Relaxed structures from a DFT study of Ru on Ta's site in Ta2O5 (C2/c)

They can include metastable forms and reference structures, such as a clean host or a free molecule. Learned potentials proposed many of the starting structures, and made any amorphous part.

A periodic cell (O50RuTa19, charge +3), relaxed in HSE06:
70
Lattice="6.4114 -7.3006 0.0282 -7.7548 -2.4335 5.341 -5.068 -7.3006 -5.3974" pbc="T T T"
Ta -0.863 -13.355 -4.149
Ta -3.609 -10.897 -3.993
O -5.316 -6.741 -3.958
Ru -3.74 -5.963 -3.77
O -1.786 -14.936 -3.356
O -1.777 -10.079 -3.383
O -4.285 -9.455 -2.867
O 2.041 -11.92 -2.835
O -0.777 -12.416 -2.591
O -7.201 -10.017 -2.595
O -0.786 -7.571 -2.587
O -3.327 -6.925 -2.152
O -3.279 -11.801 -2.062
O 3.124 -9.434 -2.027
Ta -7.871 -8.532 -1.505
Ta -1.388 -6.072 -1.478
Ta -1.395 -10.909 -1.432
O -6.099 -7.861 -1.353
O 0.357 -5.376 -1.355
Ta -4.197 -13.242 -1.295
O -6.042 -12.776 -1.322
O 0.378 -10.252 -1.342
Ta -4.334 -8.567 -1.256
Ta 2.139 -6.085 -1.294
Ta 2.163 -10.837 -1.052
O -2.533 -14.289 -0.692
O -8.882 -11.848 -0.727
O -2.461 -9.401 -0.734
O 3.957 -6.985 -0.677
O -2.467 -4.533 -0.7
O -4.962 -10.06 -0.195
O -4.947 -5.176 -0.217
O 1.457 -7.531 -0.109
O 1.464 -2.631 -0.136
O -4.918 -15.042 0.064
O -7.805 -14.401 0.062
O -1.502 -11.93 0.084
O -8.042 -9.48 0.088
O -1.491 -7.049 0.069
O -1.468 -2.193 0.109
O -4.001 -12.584 0.645
O -3.965 -7.669 0.603
O -10.443 -10.039 0.67
O 2.493 -5.19 0.69
O -3.982 -2.766 0.657
Ta -8.453 -11.018 1.218
Ta -2.113 -8.535 1.215
Ta -8.512 -6.125 1.213
Ta -2.049 -3.704 1.248
O -6.717 -11.683 1.313
O -0.342 -9.225 1.304
O -6.744 -6.806 1.284
Ta -4.932 -10.972 1.421
Ta -4.956 -6.126 1.359
O -0.295 -4.372 1.355
Ta 1.384 -8.45 1.466
O -3.139 -10.091 1.967
O -9.61 -7.627 1.991
O -3.126 -5.211 1.974
O -5.657 -4.617 2.444
O -5.649 -9.493 2.504
O 0.746 -7.052 2.621
O -8.535 -5.131 2.747
O -2.131 -7.564 2.764
O -4.621 -6.974 3.318
O -4.647 -2.105 3.318
Ta -2.754 -10.946 3.923
Ta -2.773 -6.093 3.907
O -0.994 -10.256 4.019
Ta -5.624 -3.665 3.973

A periodic cell (O50RuTa19, charge +2, net moment 1 μB), relaxed in HSE06:
70
Lattice="6.4114 -7.3006 0.0282 -7.7548 -2.4335 5.341 -5.068 -7.3006 -5.3974" pbc="T T T"
Ta -0.743 -13.404 -4.149
Ta -3.592 -10.936 -3.997
O -5.358 -6.715 -4.038
Ru -3.629 -5.966 -3.842
O -1.785 -14.938 -3.357
O -1.784 -10.068 -3.382
O 2.154 -11.978 -2.812
O -4.295 -9.479 -2.847
O -0.78 -12.408 -2.599
O -7.209 -10.008 -2.592
O -0.771 -7.571 -2.584
O -3.294 -6.957 -2.077
O -3.285 -11.815 -2.046
O 3.136 -9.429 -2.012
Ta -1.402 -10.928 -1.455
Ta -7.86 -8.508 -1.493
Ta -1.431 -6.09 -1.469
O 0.381 -10.265 -1.369
O 0.338 -5.385 -1.364
Ta -4.238 -13.266 -1.276
O -6.061 -12.738 -1.338
Ta -4.292 -8.517 -1.303
O -6.092 -7.856 -1.349
Ta 2.117 -6.056 -1.257
Ta 2.159 -10.857 -1.095
O -2.52 -14.278 -0.698
O -8.895 -11.813 -0.714
O -2.453 -9.402 -0.718
O 3.963 -6.971 -0.665
O -2.454 -4.531 -0.693
O -4.949 -10.021 -0.169
O -4.946 -5.165 -0.195
O 1.459 -7.54 -0.111
O 1.468 -2.599 -0.101
O -5.021 -14.951 -0.022
O -7.861 -14.34 0.074
O -1.476 -11.917 0.089
O -8.031 -9.475 0.094
O -1.467 -7.045 0.091
O -1.466 -2.181 0.12
O -3.98 -12.549 0.646
O -3.953 -7.661 0.637
O -3.98 -2.774 0.641
O -10.469 -9.934 0.739
O 2.468 -5.184 0.667
Ta -8.443 -11.014 1.222
Ta -2.106 -8.533 1.225
Ta -8.507 -6.099 1.206
O -6.714 -11.671 1.323
O -0.334 -9.217 1.318
O -6.742 -6.797 1.285
O -0.303 -4.361 1.349
Ta -2.055 -3.692 1.253
Ta -4.926 -10.929 1.414
Ta -4.955 -6.135 1.362
Ta 1.406 -8.453 1.469
O -9.567 -7.629 1.948
O -3.124 -10.087 1.98
O -3.135 -5.199 1.981
O -5.627 -9.482 2.534
O -5.656 -4.613 2.47
O 0.749 -7.045 2.614
O -2.136 -7.557 2.778
O -8.532 -5.13 2.756
O -4.629 -6.954 3.327
O -4.647 -2.096 3.328
Ta -2.761 -10.941 3.933
Ta -2.791 -6.08 3.909
O -0.998 -10.254 4.01
Ta -5.629 -3.652 3.986

A periodic cell (O50RuTa19, charge +3), relaxed in DD-RSH-CAM:
70
Lattice="6.4114 -7.3006 0.0282 -7.7548 -2.4335 5.341 -5.068 -7.3006 -5.3974" pbc="T T T"
Ta -0.953 -13.32 -4.181
Ta -3.623 -10.841 -3.964
O -5.295 -6.743 -3.996
Ru -3.736 -6.059 -3.892
O -1.798 -14.924 -3.354
O -1.77 -10.066 -3.381
O 2.196 -12.063 -2.819
O -4.282 -9.438 -2.847
O -0.775 -12.417 -2.621
O -7.23 -9.994 -2.62
O -0.793 -7.579 -2.601
O -3.27 -11.806 -2.08
O 3.133 -9.46 -2.033
O -3.326 -6.933 -2.046
Ta -7.871 -8.538 -1.493
Ta -1.441 -6.099 -1.494
Ta -1.392 -10.921 -1.439
O 0.404 -10.325 -1.375
O -6.096 -7.886 -1.356
O 0.331 -5.425 -1.373
Ta -4.204 -13.238 -1.308
O -6.051 -12.784 -1.341
Ta -4.31 -8.509 -1.257
Ta 2.102 -6.091 -1.313
Ta 2.184 -10.876 -1.074
O -2.557 -14.303 -0.692
O -8.904 -11.832 -0.704
O -2.444 -9.419 -0.712
O 3.949 -6.993 -0.678
O -2.451 -4.535 -0.671
O -4.924 -10.04 -0.175
O -4.924 -5.173 -0.181
O 1.47 -7.519 -0.089
O 1.484 -2.592 -0.107
O -7.809 -14.418 0.043
O -1.505 -11.957 0.049
O -4.997 -14.925 0.058
O -8.009 -9.504 0.071
O -1.498 -7.061 0.067
O -1.476 -2.195 0.1
O -3.984 -12.566 0.628
O -3.967 -7.672 0.624
O -3.982 -2.768 0.63
O 2.472 -5.174 0.681
O -10.556 -9.836 0.895
Ta -8.408 -11.02 1.22
Ta -2.096 -8.533 1.206
Ta -8.525 -6.137 1.213
Ta -2.055 -3.696 1.242
O -6.701 -11.67 1.324
O -0.333 -9.203 1.314
O -6.744 -6.781 1.279
Ta -4.898 -10.956 1.406
Ta -4.956 -6.147 1.362
O -0.295 -4.324 1.36
Ta 1.403 -8.458 1.462
O -3.137 -10.084 1.978
O -9.581 -7.64 1.971
O -3.139 -5.199 2.002
O -5.675 -4.62 2.441
O -5.642 -9.508 2.509
O 0.764 -7.063 2.633
O -8.548 -5.121 2.725
O -2.15 -7.554 2.752
O -4.636 -6.975 3.324
O -4.652 -2.119 3.327
Ta -2.755 -10.954 3.923
Ta -2.771 -6.102 3.891
Ta -5.619 -3.696 3.945
O -0.988 -10.289 4.03

A periodic cell (O50RuTa19, charge +2, net moment 1 μB), relaxed in DD-RSH-CAM:
70
Lattice="6.4114 -7.3006 0.0282 -7.7548 -2.4335 5.341 -5.068 -7.3006 -5.3974" pbc="T T T"
Ta -0.713 -13.407 -4.155
Ta -3.566 -10.934 -3.993
O -5.35 -6.714 -4.038
Ru -3.614 -5.989 -3.85
O -1.768 -10.061 -3.378
O -1.784 -14.922 -3.337
O 2.029 -11.945 -2.8
O -4.262 -9.472 -2.847
O -0.804 -12.399 -2.615
O -7.216 -9.998 -2.607
O -0.812 -7.556 -2.621
O -3.289 -11.815 -2.045
O 3.125 -9.449 -2.012
O -3.32 -6.939 -2.037
Ta -1.397 -10.941 -1.46
Ta -7.861 -8.511 -1.502
Ta -1.452 -6.098 -1.474
O 0.329 -5.429 -1.369
Ta -4.243 -13.255 -1.254
O -6.068 -12.75 -1.345
O 0.376 -10.279 -1.332
Ta -4.282 -8.521 -1.304
O -6.093 -7.893 -1.345
Ta 2.116 -6.057 -1.241
Ta 2.163 -10.81 -1.008
O -2.522 -14.282 -0.687
O -8.878 -11.834 -0.723
O -2.451 -9.411 -0.713
O -2.464 -4.523 -0.673
O 3.971 -6.985 -0.649
O -4.926 -5.158 -0.199
O -4.933 -10.01 -0.149
O 1.474 -7.531 -0.088
O 1.492 -2.606 -0.098
O -5.01 -14.889 -0.021
O -7.878 -14.353 0.052
O -1.491 -11.928 0.077
O -8.041 -9.487 0.077
O -1.48 -7.051 0.078
O -1.478 -2.2 0.104
O -3.976 -12.528 0.649
O -10.419 -9.992 0.63
O -3.953 -7.66 0.631
O 2.467 -5.174 0.654
O -3.983 -2.745 0.678
Ta -8.427 -11.018 1.208
Ta -2.109 -8.535 1.212
Ta -8.514 -6.096 1.193
O -6.699 -11.654 1.326
O -0.331 -9.178 1.331
O -6.745 -6.769 1.273
Ta -2.034 -3.698 1.259
Ta -4.915 -10.913 1.425
Ta -4.95 -6.142 1.354
O -0.283 -4.334 1.353
Ta 1.4 -8.411 1.502
O -3.12 -10.083 1.997
O -9.614 -7.623 1.961
O -3.125 -5.196 1.977
O -5.637 -4.627 2.455
O -5.613 -9.494 2.562
O 0.752 -7.026 2.632
O -8.554 -5.134 2.739
O -2.148 -7.555 2.754
O -4.636 -6.965 3.305
O -4.652 -2.108 3.322
Ta -2.758 -10.953 3.931
Ta -2.787 -6.094 3.894
O -0.991 -10.309 3.995
Ta -5.617 -3.68 3.971
